Relaxed surfaces of TaS2C2TiLiZr (R3m)

Miller indices refer to the conventional cell with roughly a = 3.3 Å, c = 33.9 Å. A slab's termination, or an adsorbate's site, needn't be the most stable one. Unless it was free, the lattice is the bulk crystal's, which may come from another functional.

A (0001) slab (4 C, 2 Li, 4 S, 2 Ta, 2 Ti and 2 Zr atoms), relaxed in PBEsol with the first 6 atoms held:
16
Lattice="3.2782 0 0 0 5.6781 0 0 0 26.3811" pbc="T T F"
C 0 1.893 12.117
C 1.639 4.732 12.117
Ta 1.639 0.946 13.36
Ta 0 3.785 13.36
C 0 0 14.614
C 1.639 2.839 14.614
Li 0 5.654 7.911
S 1.639 0.974 9.116
S 0 3.761 9.138
Zr 1.639 2.849 10.857
Zr 0 5.669 10.876
Ti 0 1.911 15.672
Ti 1.639 4.711 15.698
S 1.639 0.92 17.258
S 0 3.808 17.254
Li 0 1.906 18.485

A (0001) slab (2 C, 1 Li, 2 S, 1 Ta, 1 Ti and 1 Zr atoms), relaxed in PBEsol with the first 4 atoms held:
8
Lattice="3.2782 0 0 -1.6391 2.839 0 0 0 24.7475" pbc="T T F"
C 1.639 0.946 10.483
Ta 0 0 11.726
C 0 1.893 12.98
Ti 1.639 0.946 14.051
S 0 0 7.512
Zr 0 1.893 9.165
S 0 0 15.667
Li 1.639 0.946 16.974

A (1 0 -1 10) slab (10 C, 5 Li, 10 S, 5 Ta, 5 Ti and 5 Zr atoms), relaxed in PBEsol with the first 10 atoms held:
40
Lattice="3.2782 0 0 0 14.8016 0 0 0 24.5557" pbc="T T F"
S 1.639 9.736 10.507
S 0 6.621 11.866
C 0 3.383 12.097
Ti 1.639 4.812 12.139
C 0 0.253 12.238
Ta 1.639 1.814 12.171
Li 0 9.085 12.279
Zr 1.639 13.487 12.311
S 0 11.551 12.69
S 1.639 8.436 14.049
S 0 2.936 7.398
S 0 7.968 7.798
C 0 14.599 7.817
Ti 1.639 1.238 7.92
Li 0 5.379 7.915
C 0 11.507 7.882
Zr 1.639 9.93 7.998
Ta 1.639 13.082 8.03
S 1.639 4.826 9.634
Li 1.639 7.315 9.804
C 1.639 1.595 9.945
Ti 0 3.022 9.959
Ta 0 0.015 10.068
C 1.639 13.269 10.092
Zr 0 11.685 10.206
C 1.639 5.16 14.23
Ti 0 6.594 14.206
Ta 0 3.612 14.302
Zr 0 0.498 14.531
C 1.639 2.054 14.469
Li 1.639 10.863 14.705
S 1.639 13.362 14.961
Ta 1.639 5.377 16.296
Ti 1.639 8.31 16.334
C 0 6.901 16.4
C 0 3.906 16.611
S 0 10.11 16.627
Li 0 12.796 16.649
Zr 1.639 2.366 16.674
S 0 0.509 17.239
